Relaxed surfaces of MgF2 (P42/mnm)

Miller indices refer to the conventional cell with roughly a = 4.6 Å, c = 3.0 Å. A slab's termination, or an adsorbate's site, needn't be the most stable one. Unless it was free, the lattice is the bulk crystal's, which may come from another functional.

A (110) slab (20 F and 10 Mg atoms), relaxed in r2SCAN+rVV10:
30
Lattice="3.0389 0 0 0 6.5137 0 0 0 29.9166" pbc="T T F"
F 0 0 7.136
Mg 1.519 0 8.267
F 1.519 2.029 8.337
F 1.519 4.485 8.337
Mg 0 3.257 8.539
F 0 0 9.687
F 0 3.257 10.453
Mg 0 0 11.653
F 1.519 1.292 11.695
Mg 1.519 3.257 11.748
F 1.519 5.222 11.695
F 0 3.257 13.004
F 0 0 13.66
Mg 1.519 0 14.958
F 1.519 1.974 14.958
Mg 0 3.257 14.958
F 1.519 4.54 14.958
F 0 0 16.257
F 0 3.257 16.913
F 1.519 1.292 18.221
Mg 1.519 3.257 18.169
F 1.519 5.222 18.221
Mg 0 0 18.263
F 0 3.257 19.463
F 0 0 20.23
Mg 0 3.257 21.377
Mg 1.519 0 21.649
F 1.519 2.029 21.58
F 1.519 4.485 21.58
F 0 0 22.781

A (100) slab (12 F and 6 Mg atoms), relaxed in r2SCAN+rVV10:
18
Lattice="3.0389 0 0 0 4.6059 0 0 0 27.6514" pbc="T T F"
F 1.519 3.885 7.107
Mg 0 4.513 8.056
F 1.519 0.994 8.884
F 0 3.236 9.521
Mg 1.519 2.272 10.372
F 0 1.327 11.244
F 1.519 3.634 11.801
Mg 0 4.571 12.675
F 1.519 0.9 13.555
F 0 3.203 14.096
Mg 1.519 2.268 14.976
F 0 1.331 15.851
F 1.519 3.63 16.407
Mg 0 4.575 17.28
F 1.519 0.933 18.13
F 0 3.297 18.767
Mg 1.519 2.211 19.596
F 0 1.582 20.544

A (101) slab (20 F and 10 Mg atoms), relaxed in r2SCAN+rVV10:
30
Lattice="4.6059 0 0 0 5.5181 0 0 0 26.0023" pbc="T T F"
F 3.689 0.068 7.203
F 3.22 2.827 7.203
Mg 4.474 1.608 7.971
Mg 2.435 4.367 7.971
F 1.407 0.501 8.63
F 0.896 3.26 8.63
F 3.714 1.738 9.767
F 3.195 4.497 9.767
Mg 2.279 0.592 10.461
Mg 0.024 3.352 10.461
F 1.421 2.208 11.215
F 0.882 4.967 11.215
F 3.174 0.639 12.252
F 3.735 3.398 12.252
Mg 2.303 2.262 13.001
Mg 0 5.021 13.001
F 0.871 1.125 13.75
F 1.432 3.884 13.75
F 3.185 2.316 14.787
F 3.724 5.075 14.787
Mg 4.582 1.172 15.541
Mg 2.327 3.931 15.541
F 1.411 0.027 16.235
F 0.892 2.786 16.235
F 3.71 1.264 17.372
F 3.199 4.023 17.372
Mg 2.171 0.157 18.031
Mg 0.132 2.916 18.031
F 1.386 1.697 18.8
F 0.917 4.456 18.8

A (210) slab (20 F and 10 Mg atoms), relaxed in r2SCAN+rVV10 with the first 12 atoms held:
30
Lattice="3.0389 0 0 0 10.299 0 0 0 25.2141" pbc="T T F"
F 1.519 7.02 11.062
F 0 1.436 11.28
Mg 0 8.239 11.468
F 0 4.743 11.657
F 1.519 9.458 11.875
Mg 1.519 1.03 12.498
F 1.519 2.901 13.122
F 0 7.616 13.339
Mg 0 4.12 13.528
F 0 0.624 13.717
F 1.519 5.338 13.934
Mg 1.519 7.209 14.558
F 0 9.323 7.186
Mg 1.519 9.307 8.312
F 1.519 0.949 8.819
F 0 5.535 9.226
Mg 0 2.068 9.476
F 0 8.936 9.617
F 1.519 3.255 9.69
Mg 1.519 5.201 10.347
F 1.519 9.085 15.278
F 0 3.441 15.382
Mg 0 0.05 15.556
F 0 6.856 15.764
F 1.519 1.116 16.093
Mg 1.519 3.075 16.756
F 1.519 4.986 17.292
Mg 0 6.261 17.623
F 0 2.662 17.813
F 1.519 7.267 18.206
